Relaxed structures from a DFT study of Al(Me-amd) adsorbed on Al-terminated θ-CuAl2(001)

They can include metastable forms and reference structures, such as a clean host or a free molecule. Learned potentials proposed many of the starting structures, and made any amorphous part.

A slab (Al65C4Cu24H9N2), relaxed in rev-vdW-DF2 with the first 48 atoms held:
104
Lattice="12.0884 0 0 0 12.0884 0 0 0 25" pbc="T T F"
Al 3.979 0.957 6
Al 10.023 0.957 6
Al 0.957 2.065 6
Al 7.001 2.065 6
Al 5.088 3.979 6
Al 11.132 3.979 6
Al 2.065 5.088 6
Al 8.11 5.088 6
Al 3.979 7.001 6
Al 10.023 7.001 6
Al 0.957 8.11 6
Al 7.001 8.11 6
Al 5.088 10.023 6
Al 11.132 10.023 6
Al 2.065 11.132 6
Al 8.11 11.132 6
Cu 0 0 7.218
Cu 6.044 0 7.218
Cu 3.022 3.022 7.218
Cu 9.066 3.022 7.218
Cu 0 6.044 7.218
Cu 6.044 6.044 7.218
Cu 3.022 9.066 7.218
Cu 9.066 9.066 7.218
Al 2.065 0.957 8.435
Al 8.11 0.957 8.435
Al 5.088 2.065 8.435
Al 11.132 2.065 8.435
Al 0.957 3.979 8.435
Al 7.001 3.979 8.435
Al 3.979 5.088 8.435
Al 10.023 5.088 8.435
Al 2.065 7.001 8.435
Al 8.11 7.001 8.435
Al 5.088 8.11 8.435
Al 11.132 8.11 8.435
Al 0.957 10.023 8.435
Al 7.001 10.023 8.435
Al 3.979 11.132 8.435
Al 10.023 11.132 8.435
Cu 0 0 9.653
Cu 6.044 0 9.653
Cu 3.022 3.022 9.653
Cu 9.066 3.022 9.653
Cu 0 6.044 9.653
Cu 6.044 6.044 9.653
Cu 3.022 9.066 9.653
Cu 9.066 9.066 9.653
Al 11.183 3.916 10.745
Al 6.96 8.161 10.736
Al 10.007 0.907 10.77
Al 0.995 2.032 10.846
Al 7.026 2.06 10.806
Al 5.119 3.966 10.793
Al 2.061 5.091 10.837
Al 3.948 6.992 10.806
Al 0.924 8.102 10.776
Al 5.073 10.045 10.816
Al 11.117 10.017 10.818
Al 2.105 11.139 10.832
Al 4.022 0.966 10.887
Al 8.112 5.094 10.856
Al 9.979 6.994 10.877
Al 8.105 11.109 10.887
Cu 9.085 2.979 12.063
Cu 6.015 6.017 12.117
Cu 12.039 6.007 12.144
Cu 2.958 9.072 12.118
Cu 9.061 9.08 12.102
Cu 0.087 12.033 12.121
Cu 6.083 0.043 12.19
Cu 3.093 3.018 12.169
Al 2.19 0.882 13.124
Al 8.265 0.876 13.086
Al 11.123 1.987 13.105
Al 5.435 2.39 13.092
Al 0.901 3.859 13.084
Al 10.077 4.953 13.059
Al 3.866 5.191 13.087
Al 5.026 8.166 13.057
Al 0.741 9.762 13.055
Al 1.979 7.035 13.16
Al 7.701 7.34 13.189
Al 4.018 11.086 13.184
Al 6.897 10.073 13.34
Al 10.252 11.165 13.318
Al 7.359 4.286 13.402
Al 10.93 7.88 13.367
N 8.893 5.203 14.593
Al 9.047 9.424 14.752
C 8.604 6.654 14.893
N 9.818 7.557 15.029
H 9.386 3.305 15.389
C 9.203 4.326 15.76
H 6.761 6.177 15.932
C 7.674 6.774 16.101
H 11.279 6.453 16.152
C 10.669 7.368 16.232
H 7.355 7.819 16.246
H 10.099 4.654 16.306
H 11.361 8.22 16.316
H 8.357 4.279 16.463
H 8.125 6.428 17.046
H 10.074 7.321 17.157

A slab (Al65C4Cu24H9N2), relaxed in rev-vdW-DF2 with the first 48 atoms held:
104
Lattice="12.0884 0 0 0 12.0884 0 0 0 25" pbc="T T F"
Al 3.979 0.957 6
Al 10.023 0.957 6
Al 0.957 2.065 6
Al 7.001 2.065 6
Al 5.088 3.979 6
Al 11.132 3.979 6
Al 2.065 5.088 6
Al 8.11 5.088 6
Al 3.979 7.001 6
Al 10.023 7.001 6
Al 0.957 8.11 6
Al 7.001 8.11 6
Al 5.088 10.023 6
Al 11.132 10.023 6
Al 2.065 11.132 6
Al 8.11 11.132 6
Cu 0 0 7.218
Cu 6.044 0 7.218
Cu 3.022 3.022 7.218
Cu 9.066 3.022 7.218
Cu 0 6.044 7.218
Cu 6.044 6.044 7.218
Cu 3.022 9.066 7.218
Cu 9.066 9.066 7.218
Al 2.065 0.957 8.435
Al 8.11 0.957 8.435
Al 5.088 2.065 8.435
Al 11.132 2.065 8.435
Al 0.957 3.979 8.435
Al 7.001 3.979 8.435
Al 3.979 5.088 8.435
Al 10.023 5.088 8.435
Al 2.065 7.001 8.435
Al 8.11 7.001 8.435
Al 5.088 8.11 8.435
Al 11.132 8.11 8.435
Al 0.957 10.023 8.435
Al 7.001 10.023 8.435
Al 3.979 11.132 8.435
Al 10.023 11.132 8.435
Cu 0 0 9.653
Cu 6.044 0 9.653
Cu 3.022 3.022 9.653
Cu 9.066 3.022 9.653
Cu 0 6.044 9.653
Cu 6.044 6.044 9.653
Cu 3.022 9.066 9.653
Cu 9.066 9.066 9.653
Al 3.926 6.964 10.743
Al 3.954 0.931 10.787
Al 10.017 0.925 10.823
Al 0.955 2.066 10.823
Al 7.001 2.057 10.811
Al 5.099 3.929 10.797
Al 11.155 3.974 10.81
Al 2.049 5.095 10.817
Al 8.158 5.095 10.806
Al 6.985 8.116 10.848
Al 11.15 10.005 10.791
Al 8.114 11.116 10.83
Al 10.045 7.029 10.866
Al 0.992 8.139 10.877
Al 5.103 10.016 10.869
Al 2.064 11.105 10.852
Cu 6.063 0.007 12.088
Cu 3.001 3.019 12.116
Cu 9.091 2.994 12.114
Cu 6.089 5.923 12.082
Cu 3.105 9.08 12.127
Cu 0.013 12.075 12.127
Cu 0.017 6.101 12.16
Cu 9.035 9.054 12.179
Al 3.878 5.133 13.001
Al 2.127 0.893 13.072
Al 8.163 0.895 13.095
Al 5.076 2.06 13.097
Al 11.187 2.093 13.096
Al 6.985 3.856 13.096
Al 0.923 3.984 13.123
Al 10.049 5.061 13.133
Al 8.178 6.881 13.086
Al 5.043 7.806 13.053
Al 11.287 8.333 13.064
Al 6.904 10.007 13.121
Al 10.03 11.125 13.132
Al 4.061 11.225 13.204
Al 2.013 7.052 13.331
Al 1.121 10.187 13.41
Al 3.193 9.062 14.787
N 5.062 8.263 14.905
C 5.752 9.617 14.929
N 4.572 10.546 14.977
H 4.744 6.391 15.777
H 6.445 6.91 15.833
H 5.342 0.235 15.894
C 5.402 7.259 15.927
H 3.576 0.018 15.958
H 7.557 9.054 15.977
C 4.538 11.577 16.028
C 6.735 9.779 16.078
H 7.186 10.782 16.056
H 5.242 7.634 16.95
H 4.617 11.149 17.04
H 6.275 9.635 17.071

A slab (Al65C4Cu24H9N2), relaxed in rev-vdW-DF2 with the first 48 atoms held:
104
Lattice="12.0884 0 0 0 12.0884 0 0 0 25" pbc="T T F"
Al 3.979 0.957 6
Al 10.023 0.957 6
Al 0.957 2.065 6
Al 7.001 2.065 6
Al 5.088 3.979 6
Al 11.132 3.979 6
Al 2.065 5.088 6
Al 8.11 5.088 6
Al 3.979 7.001 6
Al 10.023 7.001 6
Al 0.957 8.11 6
Al 7.001 8.11 6
Al 5.088 10.023 6
Al 11.132 10.023 6
Al 2.065 11.132 6
Al 8.11 11.132 6
Cu 0 0 7.218
Cu 6.044 0 7.218
Cu 3.022 3.022 7.218
Cu 9.066 3.022 7.218
Cu 0 6.044 7.218
Cu 6.044 6.044 7.218
Cu 3.022 9.066 7.218
Cu 9.066 9.066 7.218
Al 2.065 0.957 8.435
Al 8.11 0.957 8.435
Al 5.088 2.065 8.435
Al 11.132 2.065 8.435
Al 0.957 3.979 8.435
Al 7.001 3.979 8.435
Al 3.979 5.088 8.435
Al 10.023 5.088 8.435
Al 2.065 7.001 8.435
Al 8.11 7.001 8.435
Al 5.088 8.11 8.435
Al 11.132 8.11 8.435
Al 0.957 10.023 8.435
Al 7.001 10.023 8.435
Al 3.979 11.132 8.435
Al 10.023 11.132 8.435
Cu 0 0 9.653
Cu 6.044 0 9.653
Cu 3.022 3.022 9.653
Cu 9.066 3.022 9.653
Cu 0 6.044 9.653
Cu 6.044 6.044 9.653
Cu 3.022 9.066 9.653
Cu 9.066 9.066 9.653
Al 3.986 0.947 10.819
Al 10.039 0.953 10.82
Al 7 2.07 10.838
Al 11.165 3.945 10.788
Al 5.104 3.967 10.809
Al 2.079 5.082 10.799
Al 8.12 5.085 10.827
Al 3.981 6.989 10.803
Al 10.008 6.974 10.754
Al 0.909 8.136 10.823
Al 6.976 8.14 10.815
Al 5.085 10.028 10.804
Al 8.142 11.147 10.791
Al 2.085 11.159 10.838
Al 0.963 2.011 10.928
Al 11.095 10.026 10.887
Cu 6.093 0.028 12.099
Cu 3.023 3.03 12.114
Cu 9.018 3.023 12.122
Cu 0.029 6.054 12.12
Cu 6.061 6.077 12.119
Cu 2.975 9.065 12.149
Cu 9.04 9.055 12.099
Cu 12.077 12.036 12.158
Al 2.229 6.848 12.987
Al 8.261 0.815 13.064
Al 5.114 2.085 13.122
Al 0.899 3.919 13.076
Al 6.931 3.969 13.112
Al 10.067 5.056 13.126
Al 8.174 6.922 13.06
Al 5.124 8.181 13.095
Al 0.865 9.905 13.07
Al 6.99 10.048 13.108
Al 4.082 11.079 13.138
Al 10.985 2.138 13.217
Al 4.069 5.029 13.173
Al 10.885 7.88 13.193
Al 2.367 0.987 13.295
Al 10.029 10.982 13.382
N 11.825 9.011 14.483
Al 0.273 0.433 14.62
H 1.067 7.455 15.097
C 10.943 10.147 15.062
C 0.536 8.322 15.53
H 9.252 8.839 15.473
N 11.786 11.155 15.692
H 1.288 8.999 15.962
C 9.877 9.579 15.998
H 11.977 7.933 16.331
H 9.213 10.39 16.337
H 10.285 9.093 16.901
C 11.964 11.162 17.142
H 0.597 11.95 17.409
H 0.27 10.211 17.541
H 11.024 11.383 17.683

A slab (Al65C4Cu24H9N2), relaxed in rev-vdW-DF2 with the first 48 atoms held:
104
Lattice="12.0884 0 0 0 12.0884 0 0 0 25" pbc="T T F"
Al 3.979 0.957 6
Al 10.023 0.957 6
Al 0.957 2.065 6
Al 7.001 2.065 6
Al 5.088 3.979 6
Al 11.132 3.979 6
Al 2.065 5.088 6
Al 8.11 5.088 6
Al 3.979 7.001 6
Al 10.023 7.001 6
Al 0.957 8.11 6
Al 7.001 8.11 6
Al 5.088 10.023 6
Al 11.132 10.023 6
Al 2.065 11.132 6
Al 8.11 11.132 6
Cu 0 0 7.218
Cu 6.044 0 7.218
Cu 3.022 3.022 7.218
Cu 9.066 3.022 7.218
Cu 0 6.044 7.218
Cu 6.044 6.044 7.218
Cu 3.022 9.066 7.218
Cu 9.066 9.066 7.218
Al 2.065 0.957 8.435
Al 8.11 0.957 8.435
Al 5.088 2.065 8.435
Al 11.132 2.065 8.435
Al 0.957 3.979 8.435
Al 7.001 3.979 8.435
Al 3.979 5.088 8.435
Al 10.023 5.088 8.435
Al 2.065 7.001 8.435
Al 8.11 7.001 8.435
Al 5.088 8.11 8.435
Al 11.132 8.11 8.435
Al 0.957 10.023 8.435
Al 7.001 10.023 8.435
Al 3.979 11.132 8.435
Al 10.023 11.132 8.435
Cu 0 0 9.653
Cu 6.044 0 9.653
Cu 3.022 3.022 9.653
Cu 9.066 3.022 9.653
Cu 0 6.044 9.653
Cu 6.044 6.044 9.653
Cu 3.022 9.066 9.653
Cu 9.066 9.066 9.653
Al 3.959 0.91 10.767
Al 10.034 0.94 10.817
Al 0.967 2.039 10.834
Al 6.992 2.069 10.83
Al 5.092 3.963 10.782
Al 11.153 3.953 10.828
Al 2.102 5.102 10.845
Al 8.113 5.114 10.818
Al 10.008 7.001 10.804
Al 0.941 8.131 10.807
Al 6.975 8.114 10.781
Al 5.074 10.024 10.829
Al 11.137 10.01 10.819
Al 8.137 11.132 10.834
Al 3.974 7 10.901
Al 2.075 11.095 10.886
Cu 3.026 2.989 12.086
Cu 9.08 3.038 12.128
Cu 6 6.018 12.137
Cu 12.08 6.01 12.13
Cu 3.034 9.065 12.11
Cu 9.031 9.072 12.113
Cu 6.136 12.067 12.114
Cu 0.049 12.049 12.151
Al 2.202 0.857 13.075
Al 8.237 0.908 13.096
Al 5.068 1.978 13.107
Al 11.151 2.049 13.13
Al 0.919 3.882 13.087
Al 6.967 3.88 13.066
Al 9.909 5.198 13.077
Al 2.031 6.968 13.056
Al 11.098 8.105 13.089
Al 6.847 9.83 13.052
Al 10.055 11.107 13.143
Al 8.027 7.054 13.155
Al 4.266 4.711 13.325
Al 0.855 9.975 13.302
Al 4.23 11.187 13.321
Al 4.994 7.951 13.372
Al 2.998 9.447 14.703
N 3.528 5.279 14.902
C 2.904 6.591 14.907
N 3.928 7.73 15.05
H 1.036 5.951 15.82
H 4.048 3.511 15.895
H 1.321 7.696 15.939
C 1.816 6.712 15.982
C 3.55 4.468 16.119
H 5.373 6.713 16.244
C 4.774 7.637 16.267
H 5.463 8.494 16.298
H 2.537 4.225 16.488
H 4.106 4.937 16.952
H 2.206 6.575 17.005
H 4.168 7.649 17.188

A slab (Al65C4Cu24H9N2), relaxed in rev-vdW-DF2 with the first 48 atoms held:
104
Lattice="12.0884 0 0 0 12.0884 0 0 0 25" pbc="T T F"
Al 3.979 0.957 6
Al 10.023 0.957 6
Al 0.957 2.065 6
Al 7.001 2.065 6
Al 5.088 3.979 6
Al 11.132 3.979 6
Al 2.065 5.088 6
Al 8.11 5.088 6
Al 3.979 7.001 6
Al 10.023 7.001 6
Al 0.957 8.11 6
Al 7.001 8.11 6
Al 5.088 10.023 6
Al 11.132 10.023 6
Al 2.065 11.132 6
Al 8.11 11.132 6
Cu 0 0 7.218
Cu 6.044 0 7.218
Cu 3.022 3.022 7.218
Cu 9.066 3.022 7.218
Cu 0 6.044 7.218
Cu 6.044 6.044 7.218
Cu 3.022 9.066 7.218
Cu 9.066 9.066 7.218
Al 2.065 0.957 8.435
Al 8.11 0.957 8.435
Al 5.088 2.065 8.435
Al 11.132 2.065 8.435
Al 0.957 3.979 8.435
Al 7.001 3.979 8.435
Al 3.979 5.088 8.435
Al 10.023 5.088 8.435
Al 2.065 7.001 8.435
Al 8.11 7.001 8.435
Al 5.088 8.11 8.435
Al 11.132 8.11 8.435
Al 0.957 10.023 8.435
Al 7.001 10.023 8.435
Al 3.979 11.132 8.435
Al 10.023 11.132 8.435
Cu 0 0 9.653
Cu 6.044 0 9.653
Cu 3.022 3.022 9.653
Cu 9.066 3.022 9.653
Cu 0 6.044 9.653
Cu 6.044 6.044 9.653
Cu 3.022 9.066 9.653
Cu 9.066 9.066 9.653
Al 3.971 0.946 10.82
Al 9.999 0.91 10.768
Al 0.948 2.072 10.824
Al 7.003 2.062 10.839
Al 5.106 3.965 10.813
Al 11.138 3.962 10.8
Al 2.067 5.098 10.821
Al 8.138 5.088 10.782
Al 3.964 6.993 10.785
Al 0.908 8.141 10.764
Al 6.981 8.136 10.848
Al 5.083 10.021 10.81
Al 11.099 10.036 10.83
Al 2.073 11.138 10.822
Al 10.047 7.003 10.857
Al 8.108 11.073 10.897
Cu 6.053 0.036 12.133
Cu 3.009 3.041 12.129
Cu 9.052 2.958 12.109
Cu 6.038 6.055 12.111
Cu 12.068 6.073 12.143
Cu 2.966 9.085 12.091
Cu 0.047 12.085 12.117
Cu 9.075 9 12.166
Al 8.29 0.767 13.043
Al 8.173 6.831 13.04
Al 2.102 6.974 13.024
Al 0.828 9.872 13.03
Al 2.147 0.925 13.102
Al 11.109 2.029 13.121
Al 5.131 2.156 13.101
Al 0.865 3.921 13.077
Al 7.014 3.992 13.122
Al 10.027 4.99 13.118
Al 3.96 5.123 13.11
Al 4.968 8.065 13.118
Al 3.966 11.133 13.129
Al 6.713 10.045 13.243
Al 10.322 11.066 13.391
Al 11.063 8.018 13.489
Al 8.748 9.479 14.641
N 10.96 7.495 15.402
H 0.958 7.622 15.476
H 0.345 5.976 15.767
N 8.738 7.963 15.823
C 0.151 7.048 15.959
C 9.86 7.294 16.133
H 6.715 8.352 16.178
H 7.144 6.637 16.34
C 7.492 7.665 16.539
H 0.217 7.243 17.039
H 8.935 5.729 17.268
H 10.708 5.651 17.258
C 9.853 6.332 17.29
H 7.597 7.803 17.627
H 9.867 6.868 18.254
